Relaxed crystal structures

TlBSe2S (Cc), relaxed in optB86b-vdW:
{"group": "Cc", "cell": {"a": 7.117, "b": 12.135, "c": 5.885, "beta": 115.65}, "sites": [["Tl", "4a", 0, 0.1751, 0], ["B", "4a", 0.0665, 0.4768, 0.6322], ["Se", "4a", 0.2925, 0.0666, 0.5603], ["Se", "4a", 0.449, 0.1722, 0.9467], ["S", "4a", 0.2309, 0.4571, 0.984]]}

Tl3TaS4 (I-43m), relaxed in optB86b-vdW:
{"group": "I-43m", "cell": {"a": 7.672}, "sites": [["Tl", "6b", 0, 0.5, 0.5], ["Ta", "2a", 0, 0, 0], ["S", "8c", 0.1721, 0.1721, 0.1721]]}

TlS (I4/mcm), relaxed in optB86b-vdW:
{"group": "I4/mcm", "cell": {"a": 7.774, "c": 6.896}, "sites": [["Tl", "4a", 0, 0, 0.25], ["Tl", "4b", 0, 0.5, 0.25], ["S", "8h", 0.1764, 0.6764, 0]]}

Cs3TlTeS (P21/m), relaxed in optB86b-vdW:
{"group": "P2_1/m", "cell": {"a": 8.624, "b": 5.163, "c": 11.013, "beta": 85.84}, "sites": [["Tl", "2e", 0.1533, 0.25, 0.0765], ["Cs", "2e", 0.6533, 0.25, 0.4328], ["Cs", "2e", 0.0016, 0.25, 0.6731], ["Cs", "2e", 0.5509, 0.25, 0.8142], ["Te", "2e", 0.7827, 0.25, 0.1054], ["S", "2e", 0.2585, 0.25, 0.3902]]}

Cs3TlTeS (P21/m), relaxed in optB86b-vdW:
{"group": "P2_1/m", "cell": {"a": 8.055, "b": 5.834, "c": 10.372, "beta": 87.52}, "sites": [["Tl", "2e", 0.1491, 0.25, 0.0654], ["Cs", "2e", 0.7089, 0.25, 0.4065], ["Cs", "2e", 0.0189, 0.25, 0.7312], ["Cs", "2e", 0.5241, 0.25, 0.8387], ["S", "2e", 0.7988, 0.25, 0.0807], ["Te", "2e", 0.2413, 0.25, 0.3778]]}

Cs3TlTeS (P-1), relaxed in optB86b-vdW:
{"group": "P-1", "cell": {"a": 8.012, "b": 5.963, "c": 10.328, "alpha": 86.06, "beta": 87.98, "gamma": 90.04}, "sites": [["Tl", "2i", 0.1335, 0.2502, 0.0676], ["Cs", "2i", 0.7062, 0.2517, 0.4111], ["Cs", "2i", 0.0231, 0.2305, 0.7271], ["Cs", "2i", 0.5269, 0.2384, 0.8434], ["S", "2i", 0.7839, 0.3351, 0.0871], ["Te", "2i", 0.2378, 0.2732, 0.3748]]}

Cs5TlTe2S (Amm2), relaxed in optB86b-vdW:
{"group": "Amm2", "cell": {"a": 5.482, "b": 16.002, "c": 9.028}, "sites": [["Cs", "2a", 0, 0, 0], ["Cs", "4d", 0, 0.194, 0.4031], ["Cs", "4e", 0.5, 0.119, 0.7056], ["Tl", "2b", 0.5, 0, 0.342], ["Te", "4e", 0.5, 0.1567, 0.1127], ["S", "2a", 0, 0, 0.5933]]}

Cs5TlTe2S (Pm), relaxed in optB86b-vdW:
{"group": "Pm", "cell": {"a": 8.656, "b": 5.766, "c": 8.949, "beta": 117.68}, "sites": [["Cs", "1a", 0, 0, 0], ["Cs", "1a", 0.1203, 0, 0.56], ["Cs", "1a", 0.5293, 0, 0.4063], ["Cs", "1b", 0.4959, 0.5, 0.7133], ["Cs", "1b", 0.8085, 0.5, 0.2239], ["Tl", "1b", 0.2992, 0.5, 0.0167], ["Te", "1a", 0.5305, 0, 0.9873], ["Te", "1b", 0.9048, 0.5, 0.6742], ["S", "1b", 0.2251, 0.5, 0.3]]}

Cs3TlTeS (Pmn21), relaxed in optB86b-vdW:
{"group": "Pmn2_1", "cell": {"a": 5.607, "b": 8.269, "c": 10.391}, "sites": [["Tl", "2a", 0, 0.8891, 0.06], ["Cs", "2a", 0, 0.4544, 0.4021], ["Cs", "2a", 0, 0.7619, 0.6834], ["Cs", "2a", 0, 0.2653, 0.7805], ["S", "2a", 0, 0.5355, 0.0789], ["Te", "2a", 0, 0.0139, 0.3869]]}

Cs2Te (Fm-3m), relaxed in optB86b-vdW:
{"group": "Fm-3m", "cell": {"a": 8.826}, "sites": [["Te", "4a", 0, 0, 0], ["Cs", "8c", 0.25, 0.25, 0.25]]}

Cs5TlPo2S (Amm2), relaxed in optB86b-vdW:
{"group": "Amm2", "cell": {"a": 5.546, "b": 16.224, "c": 9.141}, "sites": [["Cs", "2a", 0, 0, 0], ["Cs", "4d", 0, 0.1912, 0.4118], ["Cs", "4e", 0.5, 0.1172, 0.7082], ["Tl", "2b", 0.5, 0, 0.3478], ["Po", "4e", 0.5, 0.1566, 0.1182], ["S", "2a", 0, 0, 0.6008]]}

Cs3TlTeS (P-1), relaxed in PBE:
{"group": "P-1", "cell": {"a": 8.885, "b": 6.118, "c": 10.502, "alpha": 87.93, "beta": 87.31, "gamma": 87.66}, "sites": [["Tl", "2i", 0.0742, 0.2265, 0.073], ["Cs", "2i", 0.6722, 0.261, 0.3983], ["Cs", "2i", 0.0137, 0.2485, 0.6852], ["Cs", "2i", 0.5819, 0.2737, 0.86], ["S", "2i", 0.7845, 0.4718, 0.0996], ["Te", "2i", 0.2517, 0.2549, 0.3674]]}

Cs3TlPoS (P-1), relaxed in optB86b-vdW:
{"group": "P-1", "cell": {"a": 8.189, "b": 6.164, "c": 10.226, "alpha": 87.89, "beta": 87.07, "gamma": 89.8}, "sites": [["Tl", "2i", 0.1168, 0.2347, 0.0649], ["Cs", "2i", 0.7096, 0.2488, 0.4026], ["Cs", "2i", 0.0101, 0.2462, 0.7243], ["Cs", "2i", 0.5283, 0.2469, 0.8487], ["S", "2i", 0.7843, 0.3758, 0.0816], ["Po", "2i", 0.2442, 0.2653, 0.3728]]}

Cs2Po (Pnma), relaxed in optB86b-vdW:
{"group": "Pnma", "cell": {"a": 8.426, "b": 6.195, "c": 11.649}, "sites": [["Cs", "4c", 0.1957, 0.25, 0.0756], ["Cs", "4c", 0.0269, 0.25, 0.7058], ["Po", "4c", 0.7322, 0.25, 0.1013]]}

Cs3TlPoS (Pmn21), relaxed in optB86b-vdW:
{"group": "Pmn2_1", "cell": {"a": 5.448, "b": 8.363, "c": 11.42}, "sites": [["Cs", "2a", 0, 0.0227, 0], ["Cs", "2a", 0, 0.6853, 0.2813], ["Cs", "2a", 0, 0.7248, 0.7014], ["Tl", "2a", 0, 0.2819, 0.5227], ["Po", "2a", 0, 0.4906, 0.9796], ["S", "2a", 0, 0.0867, 0.3285]]}

Cs3TlTeS (Pmn21), relaxed in PBE:
{"group": "Pmn2_1", "cell": {"a": 5.477, "b": 8.555, "c": 11.682}, "sites": [["Cs", "2a", 0, 0.0286, 0], ["Cs", "2a", 0, 0.6851, 0.2818], ["Cs", "2a", 0, 0.7149, 0.71], ["Tl", "2a", 0, 0.2875, 0.5175], ["Te", "2a", 0, 0.4883, 0.9813], ["S", "2a", 0, 0.087, 0.3314]]}
